Relaxed structures from a DFT study of the Ir vacancy on fcc Ir(331)

They can include metastable forms and reference structures, such as a clean host or a free molecule. Learned potentials proposed many of the starting structures, and made any amorphous part.

A slab (Ir179), relaxed in r2SCAN with the first 108 atoms held:
179
Lattice="8.1564 11.851 0 -8.1564 11.851 0 0 0 27" pbc="T T F"
Ir -2.719 6.861 6.5
Ir 0 6.861 6.5
Ir 2.719 6.861 6.5
Ir -6.797 12.787 6.5
Ir -4.078 12.787 6.5
Ir -1.359 12.787 6.5
Ir 1.359 12.787 6.5
Ir 4.078 12.787 6.5
Ir 6.797 12.787 6.5
Ir -2.719 18.712 6.5
Ir 0 18.712 6.5
Ir 2.719 18.712 6.5
Ir -1.359 4.678 7.382
Ir 1.359 4.678 7.382
Ir -5.438 10.604 7.382
Ir -2.719 10.604 7.382
Ir 0 10.604 7.382
Ir 2.719 10.604 7.382
Ir 5.438 10.603 7.382
Ir -4.078 16.529 7.382
Ir -1.359 16.529 7.382
Ir 1.359 16.529 7.382
Ir 4.078 16.529 7.382
Ir 0 22.454 7.382
Ir 0 2.495 8.264
Ir -4.078 8.421 8.264
Ir -1.359 8.421 8.264
Ir 1.359 8.421 8.264
Ir 4.078 8.421 8.264
Ir -5.438 14.346 8.264
Ir -2.719 14.346 8.264
Ir 0 14.346 8.264
Ir 2.719 14.346 8.264
Ir 5.438 14.346 8.264
Ir -1.359 20.271 8.264
Ir 1.359 20.271 8.264
Ir -2.719 6.237 9.146
Ir 0 6.237 9.146
Ir 2.719 6.237 9.146
Ir -6.797 12.163 9.146
Ir -4.078 12.163 9.146
Ir -1.359 12.163 9.146
Ir 1.359 12.163 9.146
Ir 4.078 12.163 9.146
Ir 6.797 12.163 9.146
Ir -2.719 18.088 9.146
Ir 0 18.088 9.146
Ir 2.719 18.088 9.146
Ir -1.359 4.054 10.028
Ir 1.359 4.054 10.028
Ir -5.438 9.98 10.028
Ir -2.719 9.98 10.028
Ir 0 9.98 10.028
Ir 2.719 9.98 10.028
Ir 5.438 9.98 10.028
Ir -4.078 15.905 10.028
Ir -1.359 15.905 10.028
Ir 1.359 15.905 10.028
Ir 4.078 15.905 10.028
Ir 0 21.831 10.028
Ir 0 1.871 10.911
Ir -4.078 7.797 10.911
Ir -1.359 7.797 10.911
Ir 1.359 7.797 10.911
Ir 4.078 7.797 10.911
Ir -5.438 13.722 10.911
Ir -2.719 13.722 10.911
Ir 0 13.722 10.911
Ir 2.719 13.722 10.911
Ir 5.438 13.722 10.911
Ir -1.359 19.648 10.911
Ir 1.359 19.648 10.911
Ir -2.719 5.614 11.793
Ir 0 5.614 11.793
Ir 2.719 5.614 11.793
Ir -6.797 11.539 11.793
Ir -4.078 11.539 11.793
Ir -1.359 11.539 11.793
Ir 1.359 11.539 11.793
Ir 4.078 11.539 11.793
Ir 6.797 11.539 11.793
Ir -2.719 17.465 11.793
Ir 0 17.465 11.793
Ir 2.719 17.465 11.793
Ir -1.359 3.431 12.675
Ir 1.359 3.431 12.675
Ir -5.438 9.356 12.675
Ir -2.719 9.356 12.675
Ir 0 9.356 12.675
Ir 2.719 9.356 12.675
Ir 5.438 9.356 12.675
Ir -4.078 15.282 12.675
Ir -1.359 15.282 12.675
Ir 1.359 15.282 12.675
Ir 4.078 15.282 12.675
Ir 0 21.207 12.675
Ir 0 1.248 13.557
Ir -4.078 7.173 13.557
Ir -1.359 7.173 13.557
Ir 1.359 7.173 13.557
Ir 4.078 7.173 13.557
Ir -5.438 13.098 13.557
Ir -2.719 13.098 13.557
Ir 0 13.098 13.557
Ir 2.719 13.098 13.557
Ir 5.438 13.098 13.557
Ir -1.359 19.024 13.557
Ir 1.359 19.024 13.557
Ir -2.719 5.001 14.446
Ir 0.001 5 14.443
Ir 2.724 4.999 14.44
Ir -6.801 10.926 14.44
Ir -4.078 10.933 14.432
Ir -1.356 10.926 14.44
Ir 1.36 10.928 14.448
Ir 4.078 10.928 14.444
Ir 6.796 10.928 14.448
Ir -2.724 16.85 14.44
Ir -0.001 16.851 14.443
Ir 2.719 16.852 14.446
Ir -1.357 2.838 15.298
Ir 1.377 2.835 15.298
Ir -5.439 8.772 15.297
Ir -2.718 8.772 15.297
Ir 0.007 8.758 15.312
Ir 2.719 8.772 15.297
Ir 5.438 8.772 15.297
Ir -4.078 14.662 15.343
Ir -1.376 14.686 15.298
Ir 1.357 14.689 15.298
Ir 4.078 14.692 15.297
Ir -0.006 20.608 15.312
Ir 0.005 0.618 16.167
Ir 1.364 6.544 16.16
Ir -4.078 6.559 16.163
Ir -1.362 6.559 16.162
Ir 4.079 6.557 16.155
Ir -5.413 12.503 16.177
Ir -2.742 12.503 16.177
Ir -0.004 12.469 16.167
Ir 2.723 12.481 16.165
Ir 5.434 12.481 16.165
Ir -1.364 18.395 16.16
Ir 1.362 18.41 16.162
Ir 2.718 4.302 17.128
Ir -4.078 10.284 17.133
Ir -2.717 16.153 17.128
Ir -2.72 4.321 17.16
Ir -0.004 4.329 17.165
Ir -6.8 10.248 17.183
Ir -1.356 10.248 17.183
Ir 1.361 10.242 17.171
Ir 4.079 10.235 17.167
Ir 6.796 10.242 17.171
Ir 0.005 16.179 17.165
Ir 2.721 16.172 17.16
Ir -1.341 2.159 17.905
Ir 1.354 2.157 17.872
Ir -5.431 8.089 17.899
Ir -2.725 8.089 17.899
Ir 0.004 8.07 17.91
Ir 2.723 8.066 17.902
Ir 5.434 8.066 17.902
Ir -1.354 14.008 17.872
Ir 1.342 14.011 17.905
Ir 4.079 14.007 17.902
Ir -0.004 19.921 17.91
Ir -5.399 11.978 18.648
Ir -2.757 11.978 18.648
Ir 0 0.07 18.707
Ir 4.079 5.941 18.668
Ir -4.078 5.991 18.7
Ir -1.363 5.984 18.699
Ir 1.362 5.971 18.704
Ir 0.001 11.921 18.707
Ir 2.727 11.913 18.699
Ir 5.431 11.913 18.699
Ir -1.361 17.822 18.704
Ir 1.364 17.835 18.699
